Relaxed structures: Pnma NiSi(011) on Pnma LaAsTe(001)

4 cells of NiSi(011) on 4 of LaAsTe(001), with [1-11] along [010]; the film is strained by +1.6% and −1.8% in the plane and +0.5% along its normal. The learned potential PET-MAD placed the film on the substrate, for up to three pairs of terminations. DFT then relaxed up to 6 Å on each side of the interface, with the rest of the substrate held and the rest of the film rigid, and the same atoms of each slab alone.

The interface (40 As, 40 La, 80 Ni, 80 Si and 40 Te atoms), relaxed in r2SCAN+rVV10:
280
Lattice="-8.3667 0 0 -4.1834 -15.7963 0 0 0 53.76" pbc="T T F"
Te -11.502 -12.54 7.331
Te -7.319 -12.54 7.331
Te -7.319 -4.642 7.331
Te -3.135 -4.642 7.331
La -9.404 -10.348 7.918
La -5.221 -10.348 7.918
La -5.221 -2.45 7.918
La -1.038 -2.45 7.918
As -9.415 -15.197 8.552
As -5.231 -15.197 8.552
As -9.415 -7.299 8.552
As -5.231 -7.299 8.552
As -7.319 -8.562 9.465
As -3.136 -8.562 9.465
As -7.319 -0.664 9.465
As -3.136 -0.664 9.465
La -11.504 -13.669 10.615
La -7.321 -13.669 10.615
La -7.321 -5.771 10.615
La -3.137 -5.771 10.615
Te -9.412 -11.265 10.861
Te -5.228 -11.265 10.861
Te -5.228 -3.367 10.861
Te -1.045 -3.367 10.861
Te -9.413 -15.067 12.731
Te -5.229 -15.067 12.731
La -7.321 -9.662 12.678
La -3.138 -9.662 12.678
Te -9.413 -7.169 12.731
Te -5.229 -7.169 12.731
La -7.321 -1.764 12.678
La -3.138 -1.764 12.678
As -11.504 -12.545 13.893
As -7.321 -12.545 13.893
As -7.321 -4.647 13.893
As -3.138 -4.647 13.893
As -9.413 -11.149 14.692
As -5.229 -11.149 14.692
As -5.229 -3.251 14.692
As -1.046 -3.251 14.692
La -9.413 -14.032 15.907
La -5.229 -14.032 15.907
Te -7.321 -8.627 15.854
Te -3.138 -8.627 15.854
La -9.413 -6.134 15.907
La -5.229 -6.134 15.907
Te -7.321 -0.729 15.854
Te -3.138 -0.729 15.854
Te -11.504 -12.576 17.912
Te -7.321 -12.576 17.912
La -9.413 -10.083 17.858
La -5.229 -10.083 17.858
Te -7.321 -4.678 17.912
Te -3.138 -4.678 17.912
La -5.229 -2.185 17.858
La -1.046 -2.185 17.858
As -9.413 -15.098 19.073
As -5.229 -15.098 19.073
As -9.413 -7.2 19.073
As -5.229 -7.2 19.073
As -7.321 -8.596 19.872
As -3.138 -8.596 19.872
As -7.321 -0.698 19.872
As -3.138 -0.698 19.872
Te -9.413 -11.118 21.034
Te -5.229 -11.118 21.034
Te -5.229 -3.22 21.034
Te -1.046 -3.22 21.034
La -11.504 -13.611 21.087
La -7.321 -13.611 21.087
La -7.321 -5.713 21.087
La -3.138 -5.713 21.087
La -7.321 -9.662 23.038
La -3.138 -9.662 23.038
La -7.321 -1.764 23.038
La -3.138 -1.764 23.038
Te -9.413 -15.067 23.091
Te -5.229 -15.067 23.091
Te -9.413 -7.169 23.091
Te -5.229 -7.169 23.091
As -11.504 -12.545 24.253
As -7.321 -12.545 24.253
As -7.321 -4.647 24.253
As -3.138 -4.647 24.253
As -9.413 -11.149 25.052
As -5.229 -11.149 25.052
As -5.229 -3.251 25.052
As -1.046 -3.251 25.052
Te -7.321 -8.627 26.214
Te -3.138 -8.627 26.214
Te -7.321 -0.729 26.214
Te -3.138 -0.729 26.214
La -9.413 -14.032 26.268
La -5.229 -14.032 26.268
La -9.413 -6.134 26.268
La -5.229 -6.134 26.268
Te -7.343 -12.492 28.097
La -5.216 -10.164 28.104
La -9.442 -10.147 28.096
Te -7.28 -4.597 28.221
Te -11.519 -12.663 28.294
Te -3.129 -4.575 28.272
La -0.999 -2.097 28.262
La -5.208 -2.168 28.357
As -9.37 -7.387 29.281
As -5.238 -7.386 29.269
As -9.286 -15.207 29.698
As -5.443 -15.183 29.698
As -3.17 -8.811 30.067
As -7.328 -8.695 30.106
As -6.909 -0.732 30.679
As -3.117 -0.56 30.771
Te -1.032 -3.618 31.103
La -7.26 -13.277 31.162
La -3.109 -6.175 31.218
Te -9.488 -11.084 31.308
La -7.277 -6.007 31.288
La -11.566 -13.692 31.469
Te -5.16 -10.839 31.493
Te -5.177 -3.571 31.84
Si -6.434 -0.608 33.19
Si -7.543 -15.293 33.257
Si -8.571 -8.31 33.27
Si -5.34 -7.144 33.372
Si -8.677 -3.104 33.435
Si -5.414 -12.453 33.514
Si -10.737 -10.976 33.506
Si -3.347 -4.417 33.631
Ni -9.599 -14.52 34.019
Ni -6.465 -2.702 34.036
Ni -5.439 -14.565 34.065
Ni -8.588 -10.488 34.084
Ni -4.459 -10.492 34.11
Ni -7.483 -6.569 34.266
Ni -3.294 -6.549 34.33
Ni -7.446 -12.999 34.377
Ni -10.602 -8.916 34.406
Ni -6.511 -8.851 34.441
Ni -2.307 -2.583 34.359
Ni -8.462 -1.086 34.394
Ni -11.682 -12.812 34.466
Ni -5.393 -5.049 34.455
Ni -9.626 -4.918 34.489
Ni -4.418 -1.003 34.522
Si -11.692 -14.954 35.045
Si -9.494 -12.464 35.088
Si -6.592 -10.981 35.131
Si -7.475 -4.515 35.145
Si -4.335 -8.464 35.171
Si -9.582 -7.058 35.191
Si -2.206 -0.525 35.166
Si -4.487 -3.085 35.295
Si -6.276 -13.979 36.146
Si -9.44 -10.002 36.124
Si -7.31 -2.137 36.129
Si -9.349 -15.385 36.15
Si -4.151 -11.438 36.171
Si -7.252 -7.564 36.236
Si -4.286 -6.06 36.243
Si -2.029 -3.61 36.286
Ni -4.135 -13.562 36.937
Ni -8.368 -13.487 36.946
Ni -2.099 -5.719 36.938
Ni -1.054 -1.656 36.928
Ni -7.296 -9.646 36.99
Ni -3.154 -9.544 36.965
Ni -6.344 -5.603 36.981
Ni -5.194 -1.683 36.999
Ni -10.406 -11.875 37.18
Ni -7.229 -0.078 37.209
Ni -6.193 -11.931 37.253
Ni -9.331 -8 37.319
Ni -5.189 -7.94 37.303
Ni -8.301 -3.968 37.269
Ni -3.081 -0.004 37.269
Ni -4.105 -4.022 37.363
Si -5.114 -15.384 38.051
Si -10.432 -13.968 38.05
Si -8.29 -11.446 38.064
Si -5.201 -10.04 38.074
Si -3.049 -7.511 38.093
Si -8.382 -6.071 38.079
Si -6.186 -3.528 38.08
Si -3.106 -2.095 38.084
Si -8.002 -14.393 39.038
Si -4.945 -12.967 39.034
Si -2.773 -10.444 39.038
Si -8.083 -9.018 39.034
Si -5.91 -6.495 39.038
Si -2.853 -5.069 39.034
Si -0.681 -2.546 39.038
Si -5.991 -1.12 39.034
Ni -11.163 -12.55 39.82
Ni -7.027 -12.475 39.821
Ni -5.934 -8.6 39.82
Ni -10.164 -8.526 39.821
Ni -9.072 -4.651 39.82
Ni -4.935 -4.577 39.821
Ni -3.842 -0.702 39.82
Ni -8.072 -0.628 39.821
Ni -10.047 -14.852 40.167
Ni -5.912 -14.781 40.164
Ni -4.818 -10.903 40.167
Ni -9.049 -10.832 40.164
Ni -7.956 -6.954 40.167
Ni -3.82 -6.883 40.164
Ni -2.726 -3.005 40.167
Ni -6.957 -2.934 40.164
Si -9.07 -12.936 40.947
Si -3.84 -8.987 40.947
Si -6.978 -5.038 40.947
Si -1.749 -1.089 40.947
Si -12.13 -14.36 40.951
Si -6.901 -10.411 40.951
Si -10.039 -6.461 40.951
Si -4.809 -2.512 40.951
Si -6.645 -13.372 41.901
Si -3.593 -11.938 41.894
Si -9.783 -9.423 41.901
Si -6.731 -7.989 41.894
Si -4.554 -5.474 41.901
Si -1.501 -4.04 41.894
Si -7.691 -1.525 41.901
Si -4.639 -0.091 41.894
Ni -6.685 -15.469 42.68
Ni -10.901 -15.416 42.682
Ni -9.822 -11.52 42.68
Ni -5.671 -11.467 42.682
Ni -4.593 -7.571 42.68
Ni -8.809 -7.518 42.682
Ni -7.73 -3.622 42.68
Ni -3.58 -3.569 42.682
Ni -8.691 -13.842 43.009
Ni -4.567 -13.757 43.009
Ni -3.462 -9.893 43.009
Ni -7.705 -9.807 43.009
Ni -6.599 -5.944 43.009
Ni -2.475 -5.858 43.009
Ni -1.37 -1.995 43.009
Ni -5.613 -1.909 43.009
Si -10.774 -13.361 43.753
Si -7.743 -11.907 43.763
Si -5.544 -9.412 43.753
Si -2.514 -7.958 43.763
Si -8.682 -5.463 43.753
Si -5.651 -4.009 43.763
Si -3.453 -1.514 43.753
Si -0.422 -0.06 43.763
Si -7.577 -14.938 44.807
Si -5.399 -12.442 44.816
Si -10.714 -10.989 44.807
Si -8.537 -8.493 44.816
Si -5.485 -7.04 44.807
Si -3.308 -4.544 44.816
Si -8.623 -3.091 44.807
Si -6.445 -0.595 44.816
Ni -5.41 -14.549 45.523
Ni -9.675 -14.444 45.503
Ni -8.547 -10.6 45.523
Ni -4.445 -10.494 45.503
Ni -3.318 -6.651 45.523
Ni -7.583 -6.545 45.503
Ni -6.456 -2.702 45.523
Ni -2.354 -2.596 45.503
Ni -11.71 -12.885 45.736
Ni -6.481 -8.936 45.736
Ni -9.618 -4.986 45.736
Ni -4.389 -1.037 45.736
Ni -7.525 -12.898 45.771
Ni -10.663 -8.949 45.771
Ni -5.434 -5 45.771
Ni -8.571 -1.051 45.771
Si -11.71 -14.983 46.485
Si -9.61 -12.386 46.481
Si -6.481 -11.034 46.485
Si -4.381 -8.437 46.481
Si -9.619 -7.085 46.485
Si -7.518 -4.488 46.481
Si -4.389 -3.136 46.485
Si -2.289 -0.539 46.481

The strained slab of Pnma NiSi(011) alone (80 Ni and 80 Si atoms), relaxed in r2SCAN+rVV10:
160
Lattice="-8.3667 0 0 -4.1834 -15.7963 0 0 0 26.88" pbc="T T F"
Si -7.469 -14.977 6.876
Si -5.365 -12.369 6.882
Si -10.607 -11.028 6.876
Si -8.502 -8.42 6.882
Si -5.378 -7.079 6.876
Si -3.273 -4.471 6.882
Si -8.515 -3.13 6.876
Si -6.41 -0.522 6.882
Ni -9.56 -14.465 7.649
Ni -4.331 -10.516 7.649
Ni -7.468 -6.567 7.649
Ni -2.239 -2.618 7.649
Ni -5.38 -14.473 7.674
Ni -8.518 -10.524 7.674
Ni -3.289 -6.575 7.674
Ni -6.426 -2.626 7.674
Ni -7.418 -12.921 7.891
Ni -11.675 -12.818 7.885
Ni -10.555 -8.972 7.891
Ni -6.446 -8.869 7.885
Ni -5.326 -5.023 7.891
Ni -9.583 -4.92 7.885
Ni -8.464 -1.074 7.891
Ni -4.354 -0.97 7.885
Si -11.692 -14.931 8.607
Si -9.515 -12.42 8.611
Si -6.463 -10.982 8.607
Si -4.285 -8.471 8.611
Si -9.6 -7.033 8.607
Si -7.423 -4.522 8.611
Si -4.371 -3.084 8.607
Si -2.194 -0.573 8.611
Si -9.342 -15.463 9.641
Si -6.32 -14.001 9.648
Si -4.113 -11.514 9.641
Si -9.458 -10.052 9.648
Si -7.25 -7.565 9.641
Si -4.229 -6.102 9.648
Si -2.021 -3.616 9.641
Si -7.366 -2.153 9.648
Ni -4.161 -13.604 10.407
Ni -8.396 -13.526 10.405
Ni -7.298 -9.655 10.407
Ni -3.167 -9.577 10.405
Ni -2.069 -5.706 10.407
Ni -6.305 -5.628 10.405
Ni -5.207 -1.757 10.407
Ni -1.076 -1.679 10.405
Ni -6.194 -11.954 10.735
Ni -10.41 -11.902 10.735
Ni -9.331 -8.005 10.735
Ni -5.181 -7.953 10.735
Ni -4.102 -4.056 10.735
Ni -8.319 -4.004 10.735
Ni -7.239 -0.107 10.736
Ni -3.089 -0.055 10.735
Si -5.135 -15.422 11.523
Si -10.445 -13.998 11.52
Si -8.272 -11.473 11.523
Si -5.216 -10.049 11.52
Si -3.043 -7.524 11.523
Si -8.354 -6.099 11.52
Si -6.181 -3.575 11.523
Si -3.125 -2.15 11.52
Si -8.021 -14.432 12.484
Si -4.964 -13.006 12.48
Si -2.792 -10.483 12.484
Si -8.101 -9.057 12.48
Si -5.929 -6.534 12.484
Si -2.872 -5.108 12.48
Si -0.7 -2.585 12.484
Si -6.01 -1.159 12.48
Ni -11.182 -12.589 13.265
Ni -7.046 -12.514 13.266
Ni -10.183 -8.565 13.266
Ni -5.953 -8.64 13.265
Ni -9.091 -4.691 13.265
Ni -4.954 -4.616 13.266
Ni -8.091 -0.667 13.266
Ni -3.861 -0.742 13.265
Ni -10.066 -14.891 13.613
Ni -5.93 -14.82 13.61
Ni -9.068 -10.871 13.61
Ni -4.837 -10.942 13.613
Ni -7.974 -6.993 13.613
Ni -3.839 -6.922 13.61
Ni -6.976 -2.973 13.61
Ni -2.745 -3.044 13.613
Si -12.149 -14.399 14.397
Si -9.088 -12.975 14.393
Si -6.92 -10.45 14.397
Si -3.859 -9.026 14.393
Si -10.057 -6.501 14.397
Si -6.997 -5.077 14.393
Si -4.828 -2.552 14.397
Si -1.768 -1.128 14.393
Si -6.664 -13.411 15.346
Si -3.612 -11.978 15.339
Si -9.802 -9.462 15.346
Si -6.749 -8.029 15.339
Si -4.573 -5.513 15.346
Si -1.52 -4.08 15.339
Si -7.71 -1.564 15.346
Si -4.658 -0.131 15.339
Ni -10.919 -15.455 16.128
Ni -6.703 -15.508 16.126
Ni -9.841 -11.559 16.126
Ni -5.69 -11.506 16.128
Ni -8.828 -7.557 16.128
Ni -4.612 -7.61 16.126
Ni -7.749 -3.661 16.126
Ni -3.599 -3.608 16.128
Ni -8.71 -13.881 16.455
Ni -4.586 -13.796 16.455
Ni -3.481 -9.932 16.455
Ni -7.723 -9.847 16.455
Ni -6.618 -5.983 16.455
Ni -2.494 -5.898 16.455
Ni -1.389 -2.034 16.455
Ni -5.632 -1.949 16.455
Si -10.793 -13.4 17.198
Si -7.762 -11.947 17.209
Si -5.563 -9.451 17.198
Si -2.533 -7.997 17.209
Si -8.701 -5.502 17.198
Si -5.67 -4.048 17.209
Si -3.472 -1.553 17.198
Si -0.441 -0.099 17.209
Si -7.596 -14.977 18.253
Si -5.418 -12.481 18.262
Si -10.733 -11.028 18.253
Si -8.556 -8.532 18.262
Si -5.504 -7.079 18.253
Si -3.326 -4.583 18.262
Si -8.642 -3.13 18.253
Si -6.464 -0.634 18.262
Ni -9.693 -14.483 18.949
Ni -4.464 -10.534 18.949
Ni -7.602 -6.585 18.949
Ni -2.373 -2.636 18.949
Ni -5.429 -14.588 18.968
Ni -8.566 -10.639 18.968
Ni -3.337 -6.69 18.968
Ni -6.475 -2.741 18.968
Ni -11.729 -12.924 19.182
Ni -7.544 -12.937 19.217
Ni -10.682 -8.988 19.217
Ni -6.5 -8.975 19.182
Ni -9.637 -5.026 19.182
Ni -5.453 -5.039 19.217
Ni -8.59 -1.09 19.217
Ni -4.408 -1.077 19.182
Si -11.729 -15.023 19.93
Si -9.629 -12.425 19.927
Si -6.5 -11.073 19.93
Si -4.4 -8.476 19.927
Si -9.637 -7.124 19.93
Si -7.537 -4.527 19.927
Si -4.408 -3.175 19.93
Si -2.308 -0.578 19.927
